Relaxed structures: P-4m2 HgCdTe2(001) [zincblende (100)] on P21/c TaON(11-1)

4 cells of HgCdTe2(001) on 2 of TaON(11-1), with [1-10] along [101]; the film is strained by +0.9% and −3.1% in the plane and +1.7% along its normal. The learned potential PET-MAD placed the film on the substrate, for up to three pairs of terminations. DFT then relaxed up to 6 Å on each side of the interface, with the rest of the substrate held and the rest of the film rigid, and the same atoms of each slab alone.

The interface (16 Cd, 16 Hg, 48 N, 48 O, 48 Ta and 32 Te atoms), relaxed in r2SCAN+rVV10:
208
Lattice="6.5438 0 0 -0.3362 12.6887 0 0 0 57.6" pbc="T T F"
O 4.089 2.143 6.935
O 0.649 8.487 6.935
N 1.186 1.317 7.233
N 4.29 7.661 7.233
N 5.754 4.385 7.277
N 2.314 10.729 7.277
O 5.665 0.135 7.691
Ta 5.869 2.36 7.702
O 2.225 6.479 7.691
Ta 2.429 8.705 7.702
Ta 4.271 5.789 7.945
Ta 0.831 12.133 7.945
O 2.901 4.214 7.984
O 6.005 10.558 7.984
Ta 0.931 5.063 8.249
Ta 4.035 11.407 8.249
Ta 2.66 2.187 8.28
Ta 5.764 8.532 8.28
N 3.007 0.143 8.715
N 6.111 6.487 8.715
N 0.81 3.153 8.952
N 3.914 9.498 8.952
O 4.774 2.341 9.3
O 1.334 8.686 9.3
O 3.967 6.031 9.876
O 0.528 12.375 9.876
N 1.282 5.365 10.265
N 4.386 11.709 10.265
N 2.562 2.02 10.45
N 5.666 8.365 10.45
Ta 5.969 6.264 10.755
Ta 2.529 12.609 10.755
Ta 1.175 3.397 10.996
O 5.7 4.272 10.966
Ta 4.279 9.741 10.996
O 2.26 10.617 10.966
Ta 4.399 2.723 11.223
Ta 0.959 9.067 11.223
O 6.407 1.862 11.308
O 2.967 8.206 11.308
Ta 2.67 6.247 11.495
Ta 5.774 12.591 11.495
N 3.019 4.136 11.751
N 6.123 10.48 11.751
N 4.255 0.787 11.979
N 0.815 7.132 11.979
O 1.554 0.071 12.31
O 4.658 6.415 12.31
O 0.877 3.72 12.982
O 3.981 10.065 12.982
N 4.733 3.007 13.316
N 1.293 9.351 13.316
N 2.523 6.002 13.547
N 5.626 12.346 13.547
Ta 2.867 3.895 13.804
Ta 5.971 10.239 13.804
O 2.597 1.918 14.035
O 5.701 8.262 14.035
Ta 4.587 1.079 14.078
Ta 1.147 7.424 14.078
Ta 1.284 0.358 14.28
O 6.378 5.863 14.322
Ta 4.388 6.702 14.28
O 2.938 12.207 14.322
Ta 6.108 3.886 14.553
Ta 2.668 10.23 14.553
N 6.453 1.779 14.81
N 3.013 8.124 14.81
N 4.243 4.774 15.04
N 0.803 11.119 15.04
O 1.554 4.061 15.375
O 4.658 10.405 15.375
O 4.317 1.366 16.047
O 0.877 7.71 16.047
N 1.629 0.652 16.381
N 4.733 6.997 16.381
N 5.963 3.648 16.612
N 2.523 9.992 16.612
Ta 6.307 1.541 16.869
Ta 2.867 7.885 16.869
Ta 4.587 5.069 17.142
O 2.597 5.908 17.099
Ta 1.147 11.414 17.142
O 5.701 12.252 17.099
Ta 1.284 4.348 17.344
Ta 4.388 10.692 17.344
O 3.274 3.509 17.387
O -0.166 9.853 17.387
Ta 3.004 1.532 17.618
Ta 6.108 7.876 17.618
N -0.091 5.769 17.875
N 3.013 12.114 17.875
N 1.139 2.42 18.105
N 4.243 8.765 18.105
O 4.994 1.707 18.439
O 1.554 8.051 18.439
O 4.317 5.356 19.112
O 0.877 11.701 19.112
N 1.62 4.652 19.43
N 4.727 10.992 19.446
N 2.853 1.279 19.676
N 5.958 7.633 19.68
Ta 6.308 5.53 19.913
Ta 2.868 11.871 19.923
O 6.007 3.568 20.115
O 2.573 9.91 20.13
Ta 1.471 2.704 20.176
Ta 4.574 9.054 20.211
Ta 4.696 2.027 20.428
Ta 1.267 8.367 20.435
O 0.168 1.152 20.459
O 3.275 7.501 20.461
Ta 3.003 5.502 20.663
Ta 6.116 11.849 20.681
N 3.303 3.413 20.939
N -0.123 9.754 20.963
N 4.587 0.055 21.172
N 1.149 6.401 21.166
O 5 5.723 21.518
O 1.578 12.065 21.554
O 1.117 3.072 22.103
O 4.216 9.429 22.159
N 5.02 2.303 22.467
N 1.629 8.617 22.494
N 2.863 5.262 22.702
N 5.97 11.623 22.723
Ta 3.16 3.238 23.109
Ta -0.235 9.58 23.112
Ta 4.912 0.352 23.158
Ta 1.481 6.683 23.164
O 2.932 1.202 23.363
Ta 4.715 5.968 23.439
O 6.062 7.533 23.36
Ta 1.269 12.319 23.487
O 0.181 5.255 23.645
Ta -0.032 3.071 23.683
Ta 3.083 9.378 23.789
O 3.324 11.662 23.836
N 0.089 1.067 24.076
N 3.244 7.352 24.092
N 4.664 4.097 24.22
N 1.253 10.439 24.18
O 1.762 3.289 24.471
O 4.954 9.612 24.502
Hg 4.981 4.379 26.833
Hg 4.874 10.794 26.847
Te 0.31 6.264 27.031
Te 2.917 9.01 27.103
Te 0.214 12.61 27.188
Te 3.218 2.455 27.268
Cd 4.92 7.59 28.689
Cd 1.769 4.434 28.753
Cd 5.171 1.241 28.902
Cd 1.531 10.773 28.88
Te 0.203 2.883 30.524
Te 3.375 6.008 30.459
Te -0.065 9.132 30.494
Te 3.204 12.311 30.536
Hg 1.845 1.235 32.125
Hg 5.033 4.407 32.125
Hg 1.677 7.579 32.125
Hg 4.865 10.751 32.125
Te 3.438 2.822 33.834
Te 0.082 5.994 33.834
Te 3.27 9.166 33.834
Te -0.086 12.338 33.834
Cd 5.113 1.234 35.463
Cd 1.757 4.406 35.463
Cd 4.945 7.578 35.463
Cd 1.589 10.75 35.463
Te 0.164 2.819 37.155
Te 3.352 5.991 37.155
Te -0.004 9.163 37.155
Te 3.184 12.335 37.155
Hg 1.845 1.235 38.793
Hg 5.033 4.407 38.793
Hg 1.677 7.579 38.793
Hg 4.865 10.751 38.793
Te 3.438 2.822 40.501
Te 0.082 5.994 40.501
Te 3.27 9.166 40.501
Te -0.086 12.338 40.501
Cd 5.113 1.234 42.131
Cd 1.757 4.406 42.131
Cd 4.945 7.578 42.131
Cd 1.589 10.75 42.131
Te 0.164 2.819 43.823
Te 3.352 5.991 43.823
Te -0.004 9.163 43.823
Te 3.184 12.335 43.823
Hg 1.845 1.235 45.461
Hg 5.033 4.407 45.461
Hg 1.677 7.579 45.461
Hg 4.865 10.751 45.461
Te 3.438 2.804 47.169
Te 0.089 6.003 47.169
Te 3.27 9.148 47.169
Te -0.079 12.347 47.169
Cd 5.12 1.232 48.808
Cd 1.768 4.408 48.781
Cd 4.952 7.576 48.808
Cd 1.6 10.752 48.781
Te -0.057 3.058 50.545
Te -0.226 9.402 50.545
Te 3.584 5.754 50.553
Te 3.416 12.098 50.553
Hg 1.842 1.23 50.658
Hg 1.674 7.575 50.658

The strained slab of P-4m2 HgCdTe2(001) [zincblende (100)] alone (16 Cd, 16 Hg and 32 Te atoms), relaxed in r2SCAN+rVV10:
64
Lattice="6.5438 0 0 -0.3362 12.6887 0 0 0 38.4" pbc="T T F"
Hg 5.018 4.411 7.36
Hg 4.847 10.759 7.36
Te 3.161 2.55 7.484
Te 0.323 6.279 7.491
Te 2.994 8.895 7.484
Te 0.156 12.624 7.491
Cd 5.091 1.238 9.182
Cd 1.735 4.409 9.167
Cd 4.923 7.583 9.182
Cd 1.568 10.754 9.167
Te 0.142 2.829 10.872
Te 3.344 5.976 10.871
Te -0.026 9.174 10.872
Te 3.176 12.321 10.871
Hg 1.833 1.233 12.507
Hg 5.02 4.405 12.507
Hg 1.664 7.578 12.507
Hg 4.852 10.75 12.507
Te 3.425 2.82 14.216
Te 0.07 5.992 14.216
Te 3.257 9.164 14.216
Te -0.099 12.337 14.216
Cd 5.101 1.232 15.845
Cd 1.745 4.404 15.845
Cd 4.932 7.577 15.845
Cd 1.577 10.749 15.845
Te 0.152 2.817 17.537
Te 3.339 5.99 17.537
Te -0.016 9.162 17.537
Te 3.171 12.334 17.537
Hg 1.833 1.233 19.175
Hg 5.02 4.405 19.175
Hg 1.664 7.578 19.175
Hg 4.852 10.75 19.175
Te 3.425 2.82 20.884
Te 0.07 5.992 20.884
Te 3.257 9.164 20.884
Te -0.099 12.337 20.884
Cd 5.101 1.232 22.513
Cd 1.745 4.404 22.513
Cd 4.932 7.577 22.513
Cd 1.577 10.749 22.513
Te 0.152 2.817 24.205
Te 3.339 5.99 24.205
Te -0.016 9.162 24.205
Te 3.171 12.334 24.205
Hg 1.833 1.233 25.843
Hg 5.02 4.405 25.843
Hg 1.664 7.578 25.843
Hg 4.852 10.75 25.843
Te 3.426 2.802 27.551
Te 0.076 6.001 27.551
Te 3.258 9.147 27.551
Te -0.092 12.345 27.551
Cd 5.107 1.23 29.19
Cd 1.756 4.407 29.163
Cd 4.939 7.575 29.19
Cd 1.587 10.751 29.163
Te -0.07 3.056 30.927
Te 3.572 5.752 30.935
Te -0.238 9.401 30.927
Te 3.404 12.097 30.935
Hg 1.83 1.229 31.04
Hg 1.662 7.573 31.04
